Relaxed point defects in Tb5Te7 (C2/m)

Each is one defect in a periodic cell, named by the atoms that it adds and removes. Nearby atoms may have rearranged, and its site needn't be the most stable one. Unless it was free, the lattice is the bulk crystal's, which may come from another functional.

One interstitial H atom (HTb10Te14), relaxed in r2SCAN+rVV10 with the lattice free:
25
Lattice="7.2273 -2.1384 -0.0148 7.2235 6.4029 -0.0231 -3.3062 -4.2817 12.5019" pbc="T T T"
Tb 7.331 2.12 0.286
Te 9.414 4.338 0.317
Te 9.406 -0.099 0.357
Tb 3.677 -0.055 2.144
Tb 10.642 2.165 2.149
H 8.489 2.128 2.423
Te 5.893 -2.182 2.625
Te 5.59 2.222 2.68
Te 2.476 -2.045 4.33
Te 9.615 -0.151 4.277
Tb 7.68 2.116 4.757
Tb 7.515 -2.163 5.189
Te -1.394 -2.214 6.339
Te 5.84 0.033 6.33
Tb 3.753 2.122 7.08
Tb 3.856 -2.167 7.15
Te 8.909 2.129 7.816
Te 1.749 -0.037 7.991
Te 5.231 2.103 9.688
Te 5.197 -2.15 9.837
Tb 0.213 -2.147 9.882
Tb 7.46 -0.031 9.862
Te 1.853 -4.236 11.698
Te 1.778 -0.068 11.773
Tb 11.05 -0.03 12.36
